Relaxed structures from a DFT study of an O vacancy holding one H in amorphous Ga-Zn oxide (Ga:Zn = 1:1)

They can include metastable forms and reference structures, such as a clean host or a free molecule. Learned potentials proposed many of the starting structures, and made any amorphous part.

A periodic cell (Ga36HO89Zn36, charge +1), relaxed in r2SCAN:
162
Lattice="12.6973 0 0 0 12.6973 0 0 0 12.6973" pbc="T T T"
O 8.028 0.898 0.052
Zn 6.916 7.194 0.136
O 0.406 7.3 0.204
O 10.576 9.707 0.253
Zn 6.773 2.478 0.451
Zn 3.717 1.049 0.741
Ga 0.654 5.551 0.862
O 3.055 11.928 0.948
O 7.109 11.31 0.979
O 7.834 8.461 1.347
Zn 11.887 8.705 1.27
Zn 10.037 4.754 1.531
O 5.77 6.15 1.539
H 9.983 12.165 1.53
Ga 8.47 12.514 1.536
Ga 11.506 1.789 1.637
Zn 1.331 11.519 1.593
O 2.985 7.947 1.84
O 0.595 1.757 1.934
O 11.855 5.402 1.992
O 1.919 4.816 2.067
O 0.554 9.838 2.063
Ga 6.815 9.813 2.086
Zn 2.104 2.939 2.176
O 7.038 3.33 2.154
O 8.604 5.819 2.323
O 10.345 2.999 2.381
O 3.527 1.756 2.563
Ga 6.891 5.106 2.581
Ga 8.87 7.637 2.645
O 10.678 7.945 2.602
Zn 4.618 7.302 2.684
Ga 1.746 8.73 2.898
O 7.812 0.682 3.027
O 5.51 8.979 3.084
Ga 11.704 6.605 3.346
O 7.911 10.527 3.383
O 4.881 11.759 3.442
O 11.256 0.802 3.515
O 0.788 7.231 3.531
Ga 1.988 5.767 3.626
O 1.845 12.251 3.618
Ga 7.347 2.334 3.652
Ga 3.632 0.361 3.755
Zn 0.534 1.008 3.759
Zn 6.704 12.056 3.858
Ga 10.342 2.389 4.127
O 3.644 6.281 4.165
O 6.365 5.142 4.333
Zn 4.41 10.048 4.271
O 8.334 7.93 4.438
O 2.471 9.598 4.365
Zn 10.714 11.915 4.673
O 8.72 2.908 4.763
Ga 1.43 10.987 4.916
O 6.096 2.155 4.985
O 1.079 4.999 5.018
O 11.105 6.254 5.013
O 1.474 1.978 5.104
Ga 8.12 9.803 5.062
O 12.348 10.896 5.152
O 11.449 3.135 5.45
Zn 7.135 6.542 5.374
O 9.893 10.209 5.426
O 3.943 0.429 5.606
Zn 5.599 3.902 5.617
Ga 0.583 3.42 5.745
O 7.142 11.538 5.704
Zn 9.743 7.388 5.817
O 9.805 0.419 5.928
Ga 3.822 6.343 6.002
Zn 0.331 6.538 6.019
Zn 5.735 0.564 6.177
Zn 10.387 4.738 6.324
O 5.452 7.181 6.284
Ga 11.45 9.681 6.32
O 4.517 9.928 6.309
O 8.691 5.859 6.437
Zn 2.404 1.057 6.521
Zn 7.962 2.683 6.596
O 2.262 6.952 6.712
O 1.844 11.645 6.704
O 12.468 8.236 6.776
O 7.529 9.004 6.753
Ga 8.398 12.332 6.794
Zn 10.897 1.677 6.886
O 4.125 4.639 6.862
Ga 5.722 8.798 7.113
O 7.227 0.989 7.414
O 6.706 3.961 7.406
O 12.487 0.896 7.527
O 9.713 3.107 7.482
O 0.937 3.526 7.549
Ga 3.354 10.742 7.464
O 11.72 5.664 7.564
O 10.068 8.293 7.592
O 11.633 10.711 7.847
Ga 0.304 11.886 7.858
Zn 7.941 5.546 8.127
Ga 8.672 9.356 8.188
O 8.752 11.211 8.175
Zn 2.786 3.648 8.27
Ga 2.18 7.769 8.327
O 2.662 1.584 8.385
Ga 5.349 4.759 8.361
Ga 11.604 7.351 8.354
O 2.397 9.576 8.501
O 4.42 11.786 8.551
Zn 0.615 2.001 8.836
Zn 12.644 4.707 8.912
O 6.286 6.227 8.916
O 5.819 9.045 8.973
Ga 9.629 3.247 9.308
O 3.62 7.048 9.276
O 0.644 7.382 9.289
Zn 7.056 1.167 9.386
Ga 3.76 0.545 9.465
Zn 10.98 10.231 9.53
O 0.823 11.801 9.607
O 4.217 4.132 9.675
O 8.841 4.859 9.658
O 5.211 1.619 9.833
Zn 5.62 10.787 9.811
O 11.394 3.437 9.9
O 1.59 4.394 9.921
Ga 5.342 7.478 9.897
O 8.803 1.786 10
O 9.156 9.487 10.02
Zn 1.42 9.967 10.148
Zn 8.743 11.475 10.133
O 10.949 6.916 10.157
Zn 2.945 5.698 10.426
O 7.013 12.128 10.416
O 0.733 1.822 10.747
O 12.283 9.617 10.82
O 10.44 11.932 10.937
Ga 9.605 5.896 10.956
O 2.959 12.553 11.016
Ga 1.105 0.09 11.144
Ga 4.777 2.864 11.129
Zn 12.504 7.621 11.1
Ga 1.663 3.292 11.411
Zn 9.599 0.976 11.581
O 5.381 7.238 11.68
O 2.504 9.524 11.693
O 5.211 10.868 11.715
Ga 11.442 3.451 11.751
O 8.524 7.083 11.781
Zn 9.36 8.744 11.88
Ga 11.567 10.928 12.035
O 3.187 2.669 12.139
O 5.847 3.926 12.134
Ga 3.467 11.015 12.131
Ga 6.389 12.298 12.223
O 10.189 4.695 12.261
O 2.851 5.916 12.306
O 0.354 4.075 12.452
O 5.418 1.136 12.584
O 11.043 1.841 12.559
Zn 4.75 5.494 12.624
O 0.266 11.984 12.588
Zn 2.562 7.84 12.658

A periodic cell (Ga36HO89Zn36, charge +1), relaxed in HSE06:
162
Lattice="12.6973 0 0 0 12.6973 0 0 0 12.6973" pbc="T T T"
O 8.031 0.88 0.054
Zn 6.938 7.197 0.131
O 0.397 7.287 0.2
O 10.584 9.695 0.24
Zn 6.766 2.469 0.452
Zn 3.731 1.043 0.753
Ga 0.626 5.548 0.871
O 3.045 11.928 0.939
O 7.101 11.298 0.989
Zn 11.876 8.71 1.289
O 7.825 8.45 1.37
Zn 10.028 4.754 1.531
O 5.777 6.147 1.538
H 9.978 12.142 1.538
Ga 8.461 12.502 1.534
Ga 11.504 1.795 1.647
Zn 1.329 11.508 1.587
O 2.972 7.947 1.85
O 0.588 1.778 1.941
O 11.84 5.409 2.001
O 1.9 4.827 2.068
O 0.556 9.832 2.071
Ga 6.811 9.801 2.094
Zn 2.104 2.95 2.174
O 7.034 3.327 2.159
O 8.598 5.816 2.331
O 10.351 3.004 2.388
O 3.521 1.76 2.568
Ga 6.887 5.102 2.58
O 10.671 7.937 2.614
Zn 4.613 7.3 2.674
Ga 8.866 7.63 2.655
Ga 1.74 8.726 2.909
O 7.808 0.678 3.018
O 5.492 8.985 3.074
Ga 11.7 6.606 3.356
O 7.899 10.516 3.393
O 11.256 0.811 3.507
O 0.782 7.229 3.537
O 4.873 11.771 3.456
Ga 7.353 2.327 3.649
Ga 1.982 5.77 3.627
O 1.847 12.258 3.627
Ga 3.631 0.372 3.763
Zn 0.539 1.016 3.753
Zn 6.705 12.049 3.847
Ga 10.347 2.392 4.127
O 3.635 6.278 4.166
O 6.362 5.147 4.327
Zn 4.402 10.054 4.267
O 8.334 7.93 4.446
O 2.462 9.607 4.365
Zn 10.717 11.912 4.671
O 8.724 2.89 4.76
Ga 1.43 10.994 4.916
O 6.109 2.154 4.985
O 1.077 4.996 5.016
O 11.107 6.253 5.018
O 1.461 1.984 5.113
Ga 8.13 9.802 5.065
O 12.352 10.894 5.146
Zn 7.135 6.538 5.377
O 9.901 10.197 5.426
O 11.448 3.134 5.452
O 3.947 0.457 5.605
Zn 5.597 3.9 5.603
Ga 0.579 3.425 5.749
O 7.147 11.56 5.701
Zn 9.74 7.381 5.821
O 9.813 0.415 5.925
Ga 3.823 6.351 5.997
Zn 0.332 6.538 6.023
Zn 5.748 0.561 6.17
Zn 10.389 4.74 6.335
O 5.448 7.194 6.28
Ga 11.463 9.685 6.317
O 4.518 9.934 6.315
O 8.688 5.858 6.446
Zn 2.404 1.059 6.519
Zn 7.964 2.684 6.597
O 2.268 6.957 6.714
O 1.848 11.644 6.704
O 12.463 8.236 6.775
O 7.528 9.028 6.757
Ga 8.402 12.342 6.79
Zn 10.9 1.674 6.881
O 4.125 4.648 6.85
Ga 5.724 8.805 7.111
O 7.237 0.99 7.423
O 6.699 3.96 7.397
O 12.485 0.894 7.541
O 9.715 3.102 7.493
Ga 3.352 10.737 7.469
O 0.937 3.524 7.55
O 11.726 5.668 7.568
O 10.076 8.293 7.588
O 11.65 10.715 7.836
Ga 0.313 11.89 7.857
Zn 7.936 5.53 8.135
Ga 8.7 9.374 8.164
O 8.78 11.224 8.162
Zn 2.787 3.648 8.268
Ga 5.344 4.766 8.342
Ga 2.178 7.771 8.326
O 2.666 1.583 8.387
Ga 11.608 7.352 8.352
O 2.389 9.575 8.496
O 4.403 11.782 8.562
Zn 0.632 1.994 8.837
Zn 12.639 4.696 8.915
O 6.278 6.228 8.897
O 5.8 9.044 8.967
Ga 9.629 3.24 9.315
O 3.616 7.053 9.273
O 0.644 7.385 9.285
Zn 7.053 1.164 9.395
Ga 3.756 0.544 9.471
Zn 10.989 10.29 9.528
O 0.81 11.804 9.61
O 4.224 4.133 9.656
O 8.849 4.853 9.663
O 5.204 1.613 9.848
Zn 5.608 10.782 9.817
O 11.389 3.438 9.911
O 1.595 4.385 9.919
Ga 5.341 7.474 9.885
O 8.803 1.788 10.011
O 9.16 9.498 9.995
Zn 1.422 9.971 10.149
Zn 8.731 11.472 10.121
O 10.947 6.915 10.153
Zn 2.944 5.697 10.416
O 7.008 12.121 10.424
O 0.735 1.82 10.753
O 12.277 9.625 10.812
O 10.433 11.92 10.938
Ga 9.615 5.886 10.958
O 2.947 12.542 11.008
Ga 1.1 0.088 11.145
Ga 4.768 2.878 11.115
Zn 12.498 7.632 11.094
Ga 1.661 3.291 11.41
Zn 9.601 0.975 11.59
O 5.419 7.232 11.66
O 2.501 9.526 11.697
O 5.202 10.867 11.718
Ga 11.446 3.446 11.756
O 8.561 7.076 11.8
Zn 9.392 8.74 11.822
Ga 11.567 10.924 12.035
O 3.187 2.666 12.123
O 5.848 3.913 12.123
Ga 3.462 11.015 12.13
Ga 6.386 12.284 12.231
O 10.196 4.687 12.26
O 2.881 5.924 12.289
O 0.356 4.081 12.447
O 5.426 1.116 12.603
O 11.044 1.845 12.572
Zn 4.774 5.504 12.614
O 0.26 11.982 12.582
Zn 2.551 7.834 12.67

A periodic cell (Ga36HO89Zn36, net moment 1 μB), relaxed in r2SCAN:
162
Lattice="12.6973 0 0 0 12.6973 0 0 0 12.6973" pbc="T T T"
O 5.464 1.103 0.028
O 8.079 0.941 0.136
Zn 7.075 7.324 0.121
O 0.486 7.231 0.185
Zn 6.78 2.489 0.503
Zn 3.749 1.056 0.814
Ga 0.617 5.515 0.923
O 3.005 11.96 0.907
O 7.099 11.32 1.02
Zn 12.003 8.671 1.173
H 10.251 11.795 1.156
O 7.846 8.521 1.442
Zn 10.042 4.778 1.526
O 5.834 6.225 1.536
Zn 1.305 11.558 1.607
Ga 8.437 12.565 1.644
Ga 11.475 1.806 1.704
O 3.045 8.075 1.819
O 0.572 1.8 1.996
O 11.837 5.449 2.046
O 1.924 4.841 2.104
Ga 6.803 9.847 2.15
O 0.545 9.873 2.087
Zn 2.089 2.962 2.25
O 7.038 3.402 2.184
O 10.339 3.052 2.416
O 8.668 5.855 2.385
O 10.735 8.033 2.545
O 3.512 1.787 2.617
Ga 6.929 5.184 2.596
Zn 4.652 7.347 2.656
Ga 8.93 7.68 2.652
Ga 1.782 8.802 2.891
O 7.693 0.753 3.084
O 5.51 9.014 3.156
Ga 11.734 6.71 3.362
O 7.865 10.617 3.444
O 0.829 7.29 3.467
O 4.825 11.801 3.478
O 11.227 0.873 3.557
Ga 1.997 5.825 3.649
Ga 7.301 2.419 3.703
O 1.827 12.306 3.677
Ga 3.607 0.416 3.836
Zn 0.515 1.059 3.826
Zn 6.636 12.115 3.937
O 3.666 6.337 4.146
Ga 10.331 2.494 4.175
Zn 4.387 10.086 4.301
O 6.407 5.219 4.353
O 2.45 9.646 4.397
O 8.399 7.99 4.451
Zn 10.672 11.991 4.698
O 8.697 2.969 4.803
O 6.039 2.236 5.021
Ga 1.409 11.025 4.963
O 1.468 2.066 5.148
O 1.077 5.13 5.061
O 11.203 6.421 5.065
Ga 8.128 9.86 5.086
O 12.333 11.006 5.198
Zn 7.205 6.594 5.405
O 9.886 10.304 5.43
O 11.471 3.255 5.474
Zn 5.622 3.993 5.649
O 3.922 0.494 5.68
Ga 0.615 3.539 5.781
Zn 9.788 7.497 5.842
O 7.113 11.665 5.778
O 9.81 0.514 5.982
Ga 3.854 6.406 5.981
Zn 0.345 6.714 6.117
Zn 5.739 0.645 6.227
O 5.491 7.223 6.296
O 4.504 9.97 6.317
Zn 10.503 4.885 6.442
Ga 11.42 9.831 6.427
O 8.779 5.945 6.475
Zn 2.381 1.144 6.588
Zn 7.993 2.785 6.654
O 2.31 7.064 6.693
O 7.526 9.078 6.739
O 1.834 11.671 6.781
Zn 10.949 1.752 6.89
O 4.152 4.728 6.869
O 12.56 8.457 6.905
Ga 8.399 12.431 6.859
Ga 5.726 8.852 7.107
O 6.736 4.088 7.405
O 7.237 1.107 7.471
O 9.775 3.201 7.498
Ga 3.361 10.76 7.505
O 12.57 1.083 7.608
O 0.984 3.718 7.573
O 10.093 8.475 7.555
O 11.755 5.952 7.684
O 11.46 11.056 7.808
Ga 0.281 12.03 7.851
Zn 8.053 5.556 8.162
Ga 8.658 9.455 8.188
O 8.684 11.304 8.246
Zn 2.858 3.647 8.31
O 2.636 1.631 8.449
Ga 5.379 4.943 8.36
Ga 2.357 7.713 8.384
Ga 11.601 7.7 8.482
O 2.507 9.528 8.566
O 4.421 11.837 8.562
Zn 0.194 5.06 8.941
O 6.456 6.307 8.947
Zn 0.483 2.301 8.967
O 5.782 9.123 8.952
O 3.857 6.935 9.181
Ga 9.723 3.24 9.325
Zn 7.079 1.164 9.444
Ga 3.745 0.58 9.495
O 1.12 6.876 9.521
O 4.311 4.16 9.643
O 8.876 4.807 9.716
Zn 11.318 10.734 9.717
O 0.527 11.7 9.695
O 12.264 9.039 9.752
Zn 5.622 10.836 9.827
O 5.222 1.588 9.927
O 11.507 3.431 9.881
Ga 5.479 7.541 9.903
O 8.865 1.78 9.983
O 1.679 4.223 9.981
O 8.77 9.378 10.017
Zn 1.345 9.873 10.083
Zn 8.671 11.319 10.237
O 10.925 6.905 10.274
Zn 2.836 5.784 10.394
O 7.006 12.154 10.507
O 0.685 1.804 10.872
O 2.826 12.471 10.917
O 10.373 11.882 11.01
Ga 4.818 2.964 11.088
Ga 9.66 5.741 11.063
Zn 12.623 7.541 11.065
Ga 0.993 0.042 11.18
Zn 9.774 8.47 11.362
Ga 1.739 3.22 11.506
Zn 9.546 1.026 11.605
Ga 11.571 3.3 11.742
O 5.548 7.336 11.682
O 2.363 9.524 11.686
O 5.126 10.878 11.717
O 8.775 6.973 12.031
O 5.923 3.942 12.129
Ga 3.369 11.015 12.091
O 3.287 2.622 12.158
O 10.28 4.505 12.29
O 3.016 5.963 12.267
Ga 6.333 12.258 12.287
O 11.113 9.432 12.356
O 0.416 4.03 12.515
O 11.079 1.734 12.605
Zn 4.902 5.581 12.57
Ga 11.166 11.258 12.62
O 0.215 11.934 12.626
Zn 2.582 7.824 12.665

A periodic cell (Ga36HO89Zn36, net moment 1 μB), relaxed in HSE06:
162
Lattice="12.6973 0 0 0 12.6973 0 0 0 12.6973" pbc="T T T"
O 5.464 1.087 0.033
O 8.067 0.925 0.134
Zn 7.09 7.332 0.118
O 0.484 7.218 0.18
Zn 6.765 2.48 0.513
Zn 3.757 1.043 0.823
Ga 0.613 5.511 0.926
O 3.006 11.949 0.895
O 7.093 11.312 1.036
Zn 11.994 8.664 1.171
H 10.368 11.785 1.178
Zn 10.046 4.776 1.528
O 5.838 6.225 1.536
O 7.846 8.52 1.46
Zn 1.306 11.536 1.58
Ga 11.465 1.802 1.715
Ga 8.428 12.575 1.657
O 3.027 8.064 1.833
O 0.557 1.816 2.003
O 11.839 5.451 2.048
O 1.915 4.846 2.11
O 0.544 9.861 2.084
Zn 2.084 2.965 2.246
O 7.027 3.403 2.194
Ga 6.798 9.841 2.156
O 10.343 3.056 2.423
O 8.661 5.851 2.373
O 10.734 8.016 2.547
O 3.5 1.784 2.619
Ga 6.925 5.182 2.592
Ga 8.934 7.666 2.647
Zn 4.644 7.341 2.651
Ga 1.77 8.794 2.9
O 7.622 0.762 3.063
O 5.492 9.016 3.139
Ga 11.737 6.703 3.366
O 0.825 7.284 3.483
O 7.829 10.598 3.481
O 4.8 11.802 3.485
O 11.223 0.887 3.561
Ga 7.288 2.419 3.711
Ga 1.995 5.823 3.655
O 1.821 12.31 3.684
Ga 3.596 0.42 3.842
Zn 0.515 1.063 3.82
Zn 6.616 12.106 3.939
Ga 10.331 2.504 4.176
O 3.66 6.331 4.153
O 6.408 5.226 4.346
Zn 4.372 10.084 4.292
O 2.432 9.651 4.394
O 8.415 7.963 4.452
Zn 10.661 11.994 4.691
O 8.694 2.949 4.802
O 6.041 2.253 5.037
Ga 1.404 11.032 4.96
O 1.078 5.123 5.063
O 11.208 6.407 5.062
Ga 8.158 9.805 5.071
O 1.446 2.069 5.157
O 12.331 11.018 5.196
Zn 7.21 6.575 5.419
O 9.894 10.289 5.415
O 11.464 3.255 5.48
Zn 5.611 4.006 5.644
O 3.918 0.524 5.675
Ga 0.606 3.543 5.788
O 7.055 11.746 5.796
Zn 9.803 7.474 5.852
O 9.801 0.503 5.984
Ga 3.857 6.417 5.982
Zn 0.347 6.717 6.113
Zn 5.744 0.649 6.228
O 5.493 7.235 6.295
O 4.493 9.965 6.318
Ga 11.426 9.843 6.42
Zn 10.506 4.88 6.461
O 8.782 5.941 6.494
Zn 2.377 1.148 6.584
Zn 7.989 2.795 6.66
O 2.316 7.069 6.695
O 7.522 9.114 6.726
O 1.831 11.665 6.779
Zn 10.936 1.742 6.888
O 4.151 4.744 6.867
O 12.544 8.459 6.891
Ga 8.374 12.454 6.857
Ga 5.727 8.864 7.101
O 6.73 4.105 7.397
O 7.247 1.136 7.501
O 9.777 3.197 7.516
O 10.09 8.48 7.547
Ga 3.357 10.756 7.504
O 12.557 1.079 7.619
O 0.979 3.718 7.577
O 11.76 5.966 7.686
O 11.47 11.054 7.804
Ga 0.282 12.034 7.846
Zn 8.046 5.544 8.18
Ga 8.671 9.478 8.167
O 8.689 11.318 8.229
Zn 2.857 3.638 8.319
O 2.645 1.628 8.446
Ga 5.373 4.949 8.353
Ga 2.366 7.707 8.385
Ga 11.599 7.712 8.473
O 2.506 9.519 8.555
O 4.41 11.829 8.565
Zn 0.207 5.072 8.936
O 6.448 6.307 8.941
O 5.785 9.121 8.943
Zn 0.47 2.305 8.969
O 3.862 6.937 9.182
Ga 9.727 3.237 9.339
Ga 3.751 0.579 9.49
Zn 7.085 1.17 9.466
O 1.134 6.872 9.523
O 4.317 4.157 9.634
O 8.892 4.808 9.725
O 12.272 9.034 9.743
Zn 11.336 10.738 9.711
O 0.539 11.698 9.682
Zn 5.622 10.836 9.828
O 5.217 1.588 9.935
O 11.507 3.426 9.895
Ga 5.485 7.542 9.895
O 8.871 1.792 10.013
O 1.687 4.218 9.981
O 8.784 9.389 9.99
Zn 1.356 9.873 10.076
Zn 8.677 11.325 10.221
O 10.925 6.908 10.266
Zn 2.838 5.784 10.395
O 7.011 12.148 10.514
O 0.693 1.796 10.867
O 2.834 12.463 10.904
O 10.378 11.871 11.012
Ga 4.808 2.965 11.086
Ga 9.668 5.748 11.066
Zn 12.622 7.533 11.057
Ga 1.009 0.038 11.161
Zn 9.781 8.476 11.337
Ga 1.736 3.213 11.499
Zn 9.551 1.017 11.626
O 5.575 7.336 11.667
O 2.375 9.525 11.679
O 5.133 10.878 11.717
Ga 11.573 3.307 11.752
O 8.786 6.984 12.021
O 3.281 2.619 12.15
O 5.917 3.931 12.125
Ga 3.378 11.013 12.083
O 10.291 4.519 12.29
O 3.035 5.974 12.259
O 11.12 9.428 12.347
Ga 6.344 12.252 12.296
O 0.423 4.032 12.509
O 11.079 1.749 12.617
Zn 4.92 5.588 12.564
Ga 11.19 11.251 12.609
O 0.237 11.921 12.595
Zn 2.579 7.825 12.676

A periodic cell (Ga36HO89Zn36, charge -1), relaxed in r2SCAN:
162
Lattice="12.6973 0 0 0 12.6973 0 0 0 12.6973" pbc="T T T"
Zn 7.151 7.202 0.098
O 5.442 1.04 0.152
O 0.527 7.144 0.221
O 8.174 1.039 0.386
Zn 6.767 2.461 0.524
Zn 3.656 1.111 0.832
O 2.816 12.045 0.923
Ga 0.594 5.422 0.973
H 10.415 11.334 1.025
O 7.114 11.37 1.06
Zn 12.029 8.677 1.17
O 7.851 8.495 1.372
Zn 10.131 4.67 1.486
Zn 0.945 11.877 1.472
Ga 11.076 1.318 1.637
O 5.904 6.149 1.581
O 3.096 8.055 1.801
O 0.561 9.997 1.907
Ga 8.198 0.024 1.95
O 0.119 0.876 1.987
O 11.841 5.455 2.129
Ga 6.897 9.854 2.144
O 1.913 4.875 2.239
O 7.037 3.246 2.282
O 10.542 2.943 2.374
O 8.718 5.749 2.365
O 10.68 8.04 2.444
O 9.96 0.099 2.55
Ga 6.99 5.05 2.642
Zn 4.758 7.389 2.643
Ga 8.901 7.603 2.595
O 3.545 1.837 2.664
Ga 1.83 8.989 2.709
Zn 2.372 3.218 3.007
O 5.519 9.123 3.107
Ga 11.741 6.829 3.341
O 0.811 7.502 3.316
O 7.955 10.722 3.388
Ga 2.029 6.131 3.587
Ga 7.383 2.035 3.659
O 4.907 11.961 3.747
Zn 0.515 1.2 3.832
Ga 3.648 0.546 3.987
Zn 6.779 12.277 4.007
O 1.906 12.557 3.963
O 3.72 6.465 4.149
Ga 10.493 2.824 4.201
O 8.207 8.001 4.306
O 2.462 9.773 4.252
Zn 4.415 10.164 4.308
Zn 10.583 12.209 4.341
O 6.411 5.249 4.359
O 11.493 1.319 4.656
O 8.741 2.786 4.712
O 1.559 2.634 4.776
Ga 1.37 11.088 4.886
O 12.249 11.091 4.931
Ga 8.072 9.846 5.044
O 6.15 2.179 5.065
O 1.206 5.514 5.109
O 11.266 6.813 5.072
O 11.476 3.926 5.327
Zn 7.194 6.654 5.39
O 9.876 9.79 5.429
Zn 5.759 3.978 5.618
Ga 0.583 3.92 5.691
O 7.089 11.391 5.735
O 3.769 0.908 5.823
Zn 9.739 7.787 5.824
O 9.619 0.079 5.957
Ga 3.845 6.408 5.997
Zn 0.434 7.046 6.111
Zn 10.62 5.301 6.334
O 5.487 7.185 6.339
O 4.47 9.936 6.319
Ga 11.464 10.031 6.261
Zn 5.533 0.881 6.438
O 8.83 6.036 6.39
Zn 2.098 1.484 6.537
Zn 10.964 1.314 6.615
Zn 8.071 2.608 6.59
O 7.509 8.94 6.743
O 1.832 11.507 6.717
O 4.215 4.719 6.848
O 2.402 7.226 6.777
O 12.502 8.681 6.931
Ga 8.239 12.182 6.941
Ga 5.707 8.834 7.101
O 0.147 1.139 7.324
O 9.853 2.711 7.422
O 6.838 4.005 7.374
O 7.138 0.934 7.496
O 1.068 3.768 7.476
Ga 3.346 10.73 7.516
O 11.441 11.283 7.626
O 11.929 6.093 7.668
Ga 0.384 12.064 7.747
O 9.95 8.274 7.798
Zn 8.173 5.508 8.078
Zn 2.924 3.664 8.303
Ga 5.48 4.919 8.309
Ga 8.509 9.242 8.309
O 8.606 11.101 8.357
O 2.609 1.688 8.486
Ga 2.485 7.759 8.507
Ga 11.579 7.782 8.492
O 4.414 11.846 8.543
O 2.594 9.566 8.712
Zn 0.41 2.378 8.88
Zn 0.369 5.216 8.899
O 6.58 6.261 8.917
O 5.772 9.105 8.959
Ga 9.761 3.018 9.207
O 3.965 6.887 9.211
Ga 3.7 0.582 9.478
Zn 7.046 1.052 9.482
Zn 11.254 10.827 9.489
O 4.399 4.148 9.601
O 9.056 4.684 9.555
O 1.232 6.967 9.649
O 0.512 11.742 9.552
O 12.207 9.123 9.697
O 11.51 3.244 9.837
O 5.211 1.531 9.949
Ga 5.607 7.486 9.898
Zn 5.477 10.782 9.895
O 8.768 1.72 10.04
O 1.715 4.256 9.959
Zn 1.278 9.898 10.117
O 8.444 9.14 10.161
O 10.989 6.831 10.279
Zn 2.903 5.798 10.437
Zn 8.503 11.068 10.359
O 6.929 12.078 10.62
O 0.686 1.833 10.85
O 10.25 11.712 10.904
O 2.784 12.431 10.876
Ga 4.845 2.966 11.044
Ga 9.765 5.571 10.994
Ga 0.954 0.057 11.052
Zn 12.556 7.649 11.143
Zn 9.718 8.291 11.31
Ga 1.768 3.239 11.493
Zn 9.421 0.889 11.621
Ga 11.628 3.093 11.719
O 5.621 7.252 11.674
O 2.301 9.475 11.711
O 4.982 10.825 11.799
O 8.82 6.735 12.017
O 3.318 2.586 12.076
O 5.952 3.889 12.137
O 11.194 9.164 12.202
Ga 3.205 11.015 12.169
O 10.373 4.364 12.252
O 3.073 5.887 12.309
O 0.175 11.697 12.285
Ga 11.148 11.023 12.417
Ga 6.185 12.166 12.358
O 11.024 1.54 12.495
O 0.434 3.928 12.562
Zn 4.952 5.54 12.617
Zn 2.551 7.75 12.664
